Relaxed structures: F-43m ScAuSn(110) on P42/nmc HfO2(100)

2 cells of ScAuSn(110) on 3 of HfO2(100), with [001] along [011]; the film is strained by −2.2% and −4.3% in the plane and +2.6% along its normal. The learned potential PET-MAD placed the film on the substrate, for up to three pairs of terminations. DFT then relaxed up to 6 Å on each side of the interface, with the rest of the substrate held and the rest of the film rigid, and the same atoms of each slab alone.

The interface (20 Au, 33 Hf, 66 O, 20 Sc and 20 Sn atoms), relaxed in r2SCAN+rVV10:
159
Lattice="3.5642 5.1523 0 -7.1284 5.1523 0 0 0 56" pbc="T T F"
O -5.347 6.063 7
O -1.782 6.063 7
O 1.782 6.063 7
O -1.783 3.343 7.066
O 1.781 3.343 7.066
O -1.783 8.495 7.066
Hf -0.001 2.046 7.34
Hf -3.565 7.199 7.34
Hf -0.001 7.199 7.34
Hf -5.346 4.676 8.605
Hf -1.782 4.676 8.605
Hf 1.782 4.676 8.605
O 0.001 0.693 8.852
O -3.565 3.313 8.899
O -0.001 3.313 8.899
O -3.563 5.846 8.852
O 0.001 5.846 8.852
O -3.565 8.465 8.899
O -5.348 4.135 10.665
O -1.784 4.135 10.665
O 1.78 4.135 10.665
O -1.782 1.568 10.822
Hf 0.002 2.522 10.832
O -5.346 6.72 10.822
O -1.782 6.72 10.822
Hf -3.562 7.675 10.832
Hf 0.002 7.675 10.832
O 0 1.038 12.505
O -3.564 3.615 12.505
O 0 3.614 12.505
Hf -5.346 5.152 12.505
Hf -1.782 5.152 12.505
Hf 1.782 5.152 12.505
O -3.564 6.191 12.505
O 0 6.191 12.505
O -3.564 8.767 12.505
O -1.782 1.538 14.287
Hf -3.564 2.576 14.287
Hf 0 2.576 14.287
O -5.346 4.114 14.287
O -1.782 4.114 14.287
O 1.782 4.114 14.287
O -5.346 6.69 14.287
O -1.782 6.69 14.287
Hf -3.564 7.728 14.287
O 0 1.038 16.069
O -3.564 3.615 16.069
O 0 3.614 16.069
Hf -5.346 5.152 16.069
Hf -1.782 5.152 16.069
Hf 1.782 5.152 16.069
O -3.564 6.191 16.069
O 0 6.191 16.069
O -3.564 8.767 16.069
O -1.782 1.538 17.851
Hf -3.564 2.576 17.851
Hf 0 2.576 17.851
O -5.346 4.114 17.851
O -1.782 4.114 17.851
O 1.782 4.114 17.851
O -5.346 6.69 17.851
O -1.782 6.69 17.851
Hf -3.564 7.728 17.851
O 0 1.038 19.633
O -3.564 3.615 19.633
O 0 3.614 19.633
Hf -5.346 5.152 19.633
Hf -1.782 5.152 19.633
Hf 1.782 5.152 19.633
O -3.564 6.191 19.633
O 0 6.191 19.633
O -3.564 8.767 19.633
Hf -0.009 2.5 21.342
O -5.339 6.78 21.263
O -1.8 1.55 21.358
Hf -3.553 2.585 21.362
O -1.905 4.144 21.413
O -5.398 4.168 21.444
Hf -3.549 7.727 21.404
O 1.961 4.157 21.477
O -1.762 6.685 21.52
O -0.04 3.65 23.04
O 0.025 1.003 23.192
O -3.686 3.507 23.185
Hf 1.855 4.964 23.322
Hf -1.784 5.069 23.305
O -3.731 6.099 23.256
O 0.146 6.097 23.344
O -3.384 8.654 23.361
Hf -5.333 4.836 23.46
Hf -0.053 2.499 24.729
O 1.736 3.564 24.766
O -1.806 3.678 24.82
O -1.831 6.561 24.786
Hf 0.067 7.476 24.884
Hf -3.755 7.379 24.966
O -5.524 6.24 25.237
O -1.631 1.186 25.296
O -4.9 3.836 25.304
Sc -5.39 4.925 26.836
Sc -1.481 1.072 27.33
Sn 0.174 3.609 27.572
Au -0.533 6.267 27.599
Au -4.158 8.842 27.598
Sn -3.148 6.38 27.854
Sn 0.064 7.672 29.849
Au -0.792 2.406 29.903
Sc -1.558 5.013 29.927
Sc -5.207 7.671 29.915
Sn -3.415 10.161 29.918
Au -4.308 5.085 29.95
Sc -1.62 1.2 32.248
Sn 0.093 3.734 32.248
Sc -5.184 3.776 32.248
Sn -3.471 6.31 32.248
Au -0.761 6.334 32.248
Au -4.325 8.91 32.248
Au -0.761 2.469 34.588
Au -4.325 5.046 34.588
Sc -1.62 5.064 34.588
Sc -5.184 7.641 34.588
Sn 0.093 7.598 34.588
Sn -3.471 10.174 34.588
Sc -1.62 1.2 36.929
Sn 0.093 3.734 36.928
Sc -5.184 3.776 36.929
Sn -3.471 6.31 36.928
Au -0.761 6.334 36.929
Au -4.325 8.91 36.929
Au -0.761 2.469 39.269
Au -4.325 5.046 39.269
Sc -1.62 5.064 39.269
Sc -5.184 7.641 39.269
Sn 0.093 7.598 39.269
Sn -3.471 10.174 39.269
Sc -1.62 1.2 41.609
Sn 0.093 3.734 41.609
Sc -5.184 3.776 41.609
Sn -3.471 6.31 41.609
Au -0.761 6.334 41.609
Au -4.325 8.91 41.609
Au -0.761 2.469 43.949
Au -4.325 5.046 43.949
Sc -1.62 5.064 43.949
Sc -5.184 7.641 43.949
Sn 0.093 7.598 43.949
Sn -3.471 10.174 43.949
Sc -1.613 1.199 46.304
Sc -5.177 3.775 46.304
Sn 0.1 3.753 46.286
Sn -3.465 6.329 46.286
Au -0.738 6.364 46.291
Au -4.303 8.941 46.291
Sc -1.686 5.026 48.534
Sc -5.25 7.602 48.534
Au -0.873 2.381 48.594
Au -4.437 4.957 48.594
Sn -0.038 7.495 48.904
Sn -3.602 10.071 48.904

The strained slab of F-43m ScAuSn(110) alone (20 Au, 20 Sc and 20 Sn atoms), relaxed in r2SCAN+rVV10:
60
Lattice="3.5642 5.1523 0 -7.1284 5.1523 0 0 0 35.84" pbc="T T F"
Sn 0.052 3.744 7.101
Sn -3.513 6.32 7.1
Sc -1.601 1.278 7.5
Sc -5.165 3.854 7.5
Au -0.782 6.371 7.497
Au -4.346 8.948 7.498
Sn -3.335 2.601 9.729
Au -0.625 2.607 9.731
Sn -6.899 5.177 9.729
Au -4.189 5.183 9.731
Sc -1.476 5.193 9.74
Sc -5.04 7.769 9.74
Sc -1.477 1.344 12.069
Sc -5.041 3.92 12.069
Sn 0.236 3.878 12.069
Sn -3.328 6.454 12.069
Au -0.618 6.477 12.069
Au -4.182 9.054 12.069
Sn -3.328 2.59 14.409
Au -0.618 2.613 14.41
Sn -6.892 5.166 14.409
Au -4.182 5.189 14.41
Sc -1.477 5.208 14.41
Sc -5.041 7.784 14.41
Sc -1.477 1.344 16.75
Sc -5.041 3.92 16.75
Sn 0.236 3.878 16.75
Sn -3.328 6.454 16.75
Au -0.618 6.477 16.75
Au -4.182 9.054 16.75
Sn -3.328 2.59 19.09
Au -0.618 2.613 19.09
Sn -6.892 5.166 19.09
Au -4.182 5.189 19.09
Sc -1.477 5.208 19.09
Sc -5.041 7.784 19.09
Sc -1.477 1.344 21.431
Sc -5.041 3.92 21.431
Sn 0.236 3.878 21.43
Sn -3.328 6.454 21.43
Au -0.618 6.477 21.431
Au -4.182 9.054 21.431
Sn -3.328 2.59 23.771
Au -0.618 2.613 23.771
Sn -6.892 5.166 23.771
Au -4.182 5.189 23.771
Sc -1.477 5.208 23.771
Sc -5.041 7.784 23.771
Sc -1.47 1.343 26.125
Sc -5.034 3.919 26.125
Sn 0.243 3.897 26.108
Sn -3.322 6.473 26.108
Au -0.595 6.508 26.113
Au -4.16 9.084 26.113
Au -0.73 2.525 28.415
Au -4.294 5.101 28.415
Sc -1.543 5.17 28.355
Sc -5.107 7.746 28.355
Sn 0.105 7.639 28.725
Sn -3.459 10.215 28.725
